Relaxed structures: P6/mmm YSi2(10-11) on Cmc21 Zn2PN3(100)

4 cells of YSi2(10-11) on 3 of Zn2PN3(100), with [11-2-3] along [010]; the film is strained by −2.7% and −4.5% in the plane and +4.4% along its normal. The learned potential PET-MAD placed the film on the substrate, for up to three pairs of terminations. DFT then relaxed up to 6 Å on each side of the interface, with the rest of the substrate held and the rest of the film rigid, and the same atoms of each slab alone.

The interface (72 N, 24 P, 40 Si, 20 Y and 48 Zn atoms), relaxed in r2SCAN+rVV10:
204
Lattice="0 5.4378 0 -14.7597 0 0 0 0 44.8" pbc="T T F"
N -12.772 1.644 7.042
N -7.852 1.644 7.042
N -2.932 1.644 7.042
N -10.313 3.795 7.043
N -5.393 3.795 7.043
N -0.473 3.795 7.043
Zn -14.667 1.952 7.129
Zn -9.748 1.952 7.129
Zn -4.828 1.952 7.129
Zn -12.206 3.486 7.131
Zn -7.286 3.486 7.131
Zn -2.366 3.486 7.131
N -10.65 0.652 8.412
N -5.73 0.652 8.412
N -0.811 0.652 8.412
P -12.366 0.882 8.393
P -7.446 0.882 8.393
P -2.526 0.882 8.393
P -9.906 4.558 8.393
P -4.986 4.558 8.393
P -0.066 4.558 8.393
N -13.11 4.788 8.413
N -8.19 4.788 8.413
N -3.27 4.788 8.413
N -12.762 1.648 9.771
N -7.843 1.648 9.771
N -2.923 1.648 9.771
N -10.303 3.79 9.77
N -5.383 3.79 9.77
N -0.463 3.79 9.77
Zn -14.755 1.855 9.994
Zn -9.835 1.855 9.994
Zn -4.915 1.855 9.994
Zn -12.294 3.583 9.994
Zn -7.375 3.583 9.994
Zn -2.455 3.583 9.994
Zn -12.303 0.866 11.544
Zn -7.383 0.866 11.544
Zn -2.463 0.866 11.544
Zn -9.845 4.571 11.544
Zn -4.925 4.571 11.544
Zn -0.005 4.571 11.544
N -10.309 1.066 11.748
N -5.39 1.066 11.748
N -0.47 1.066 11.748
N -12.77 4.371 11.748
N -7.85 4.371 11.748
N -2.93 4.371 11.748
P -9.902 1.851 13.092
P -4.982 1.851 13.092
P -0.062 1.851 13.092
N -13.121 2.075 13.092
N -8.201 2.075 13.092
N -3.281 2.075 13.092
N -10.661 3.363 13.092
N -5.741 3.363 13.092
N -0.821 3.363 13.092
P -12.362 3.587 13.092
P -7.442 3.587 13.092
P -2.522 3.587 13.092
N -10.309 1.066 14.435
N -5.39 1.066 14.435
N -0.47 1.066 14.435
N -12.77 4.371 14.435
N -7.85 4.371 14.435
N -2.93 4.371 14.435
Zn -12.3 0.866 14.626
Zn -7.38 0.866 14.626
Zn -2.46 0.866 14.626
Zn -9.84 4.572 14.626
Zn -4.92 4.572 14.626
Zn -0.001 4.572 14.626
Zn -9.84 1.853 16.212
Zn -4.92 1.853 16.212
Zn -0.001 1.853 16.212
Zn -12.3 3.584 16.212
Zn -7.38 3.584 16.212
Zn -2.46 3.584 16.212
N -12.77 1.653 16.402
N -7.85 1.653 16.402
N -2.93 1.653 16.402
N -10.309 3.785 16.402
N -5.39 3.785 16.402
N -0.47 3.785 16.402
N -10.661 0.644 17.746
N -5.741 0.644 17.746
N -0.821 0.644 17.746
P -12.362 0.868 17.746
P -7.442 0.868 17.746
P -2.522 0.868 17.746
P -9.902 4.57 17.746
P -4.982 4.57 17.746
P -0.062 4.57 17.746
N -13.121 4.794 17.746
N -8.201 4.794 17.746
N -3.281 4.794 17.746
N -12.773 1.657 19.09
N -7.849 1.651 19.097
N -2.932 1.656 19.095
N -10.307 3.785 19.096
N -5.397 3.78 19.089
N -0.469 3.78 19.093
Zn -9.84 1.854 19.294
Zn -4.921 1.852 19.259
Zn -0.003 1.851 19.29
Zn -12.298 3.583 19.253
Zn -7.388 3.585 19.286
Zn -2.455 3.584 19.287
Zn -4.892 4.571 20.841
Zn -12.293 0.874 20.857
Zn -7.392 0.851 20.866
Zn -2.451 0.882 20.876
Zn -9.842 4.586 20.87
Zn -0.017 4.562 20.873
N -5.387 1.048 21.039
N -12.773 4.383 21.012
N -10.312 1.077 21.075
N -0.465 1.061 21.067
N -7.864 4.361 21.068
N -2.911 4.387 21.052
P -4.953 1.871 22.336
N -5.729 3.366 22.334
P -12.334 3.609 22.343
P -0.064 1.818 22.437
P -9.911 1.857 22.438
N -8.186 2.038 22.404
N -13.112 2.105 22.382
N -3.274 2.103 22.411
N -0.838 3.344 22.422
N -10.645 3.397 22.4
P -7.439 3.562 22.403
P -2.55 3.643 22.446
N -5.367 1.112 23.728
N -12.787 4.446 23.655
N -0.365 0.995 23.785
N -10.34 1.137 23.806
N -7.773 4.293 23.798
N -2.997 4.467 23.752
Zn -12.363 1.082 23.937
Zn -0.057 4.429 23.931
Zn -5.011 4.477 23.948
Zn -7.408 0.851 23.965
Zn -2.354 0.896 24.007
Zn -9.762 4.612 24.034
Si -4.78 2.001 25.223
Si -12.077 4.558 25.311
Si -0.832 3.497 26.048
Si -8.178 0.894 26.244
Y -7.186 3.577 26.184
Y -14.553 0.763 26.276
Si -2.613 1.909 26.334
Y -10.791 1.988 26.293
Y -3.413 4.629 26.383
Si -9.893 4.712 26.67
Si -5.932 0.809 26.848
Si -13.403 3.424 26.801
Si -1.735 0.826 28.479
Si -12.777 2.004 28.517
Si -5.381 4.725 28.537
Si -9.075 3.476 28.566
Y -4.298 2.02 29.139
Y -0.607 3.431 29.136
Y -11.687 4.736 29.124
Y -7.98 0.691 29.171
Si -14.367 0.665 29.549
Si -10.643 2.029 29.491
Si -3.229 4.76 29.491
Si -6.958 3.381 29.569
Si -10.015 0.618 31.318
Si -6.325 1.977 31.318
Si -2.635 3.336 31.318
Si -13.705 4.696 31.318
Y -1.585 0.618 31.815
Y -12.655 1.977 31.815
Y -8.965 3.337 31.815
Y -5.275 4.696 31.815
Si -7.914 0.618 32.313
Si -4.224 1.978 32.313
Si -0.534 3.337 32.313
Si -11.604 4.697 32.313
Si -3.626 0.52 34.033
Si -14.696 1.879 34.033
Si -11.006 3.239 34.033
Si -7.316 4.598 34.033
Y -9.953 0.499 34.527
Y -6.263 1.859 34.527
Y -2.573 3.218 34.527
Y -13.643 4.577 34.527
Si -1.495 0.445 34.949
Si -12.565 1.805 34.949
Si -8.875 3.164 34.949
Si -5.185 4.524 34.949
Si -12.073 0.584 36.915
Si -8.383 1.943 36.915
Si -4.693 3.302 36.915
Si -1.004 4.662 36.915
Y -3.635 0.563 37.019
Y -14.705 1.923 37.019
Y -11.015 3.282 37.019
Y -7.325 4.642 37.019
Si -9.923 0.457 37.834
Si -6.233 1.817 37.834
Si -2.543 3.176 37.834
Si -13.613 4.535 37.834

The strained slab of P6/mmm YSi2(10-11) alone (40 Si and 20 Y atoms), relaxed in r2SCAN+rVV10:
60
Lattice="0 5.4378 0 -14.7597 0 0 0 0 25.6" pbc="T T F"
Si -8.052 0.811 6.754
Si -4.362 2.17 6.754
Si -0.672 3.53 6.754
Si -11.742 4.889 6.754
Y -14.337 0.692 7.568
Si -5.887 0.652 7.627
Si -2.197 2.011 7.627
Y -10.647 2.051 7.568
Si -13.267 3.37 7.627
Y -6.957 3.411 7.568
Si -9.577 4.73 7.627
Y -3.267 4.77 7.568
Si -1.696 0.773 9.612
Si -12.766 2.132 9.612
Si -9.076 3.492 9.612
Si -5.386 4.851 9.612
Y -7.988 0.713 10.089
Y -4.298 2.072 10.089
Y -0.608 3.432 10.089
Y -11.678 4.791 10.089
Si -14.318 0.69 10.549
Si -10.628 2.05 10.549
Si -6.938 3.409 10.549
Si -3.248 4.769 10.549
Si -10.008 0.625 12.309
Si -6.318 1.985 12.309
Si -2.628 3.344 12.309
Si -13.698 4.704 12.309
Y -1.578 0.625 12.806
Y -12.648 1.985 12.806
Y -8.958 3.344 12.806
Y -5.268 4.704 12.806
Si -7.907 0.626 13.303
Si -4.217 1.985 13.303
Si -0.527 3.345 13.303
Si -11.597 4.704 13.303
Si -3.62 0.527 15.023
Si -14.689 1.887 15.023
Si -10.999 3.246 15.023
Si -7.31 4.606 15.023
Y -9.946 0.507 15.517
Y -6.256 1.866 15.517
Y -2.566 3.226 15.517
Y -13.636 4.585 15.517
Si -1.488 0.453 15.939
Si -12.558 1.813 15.939
Si -8.868 3.172 15.939
Si -5.178 4.532 15.939
Si -12.067 0.591 17.906
Si -8.377 1.951 17.906
Si -4.687 3.31 17.906
Si -0.997 4.67 17.906
Y -3.628 0.571 18.009
Y -14.698 1.931 18.009
Y -11.008 3.29 18.009
Y -7.318 4.65 18.009
Si -9.917 0.465 18.824
Si -6.227 1.824 18.824
Si -2.537 3.184 18.824
Si -13.607 4.543 18.824
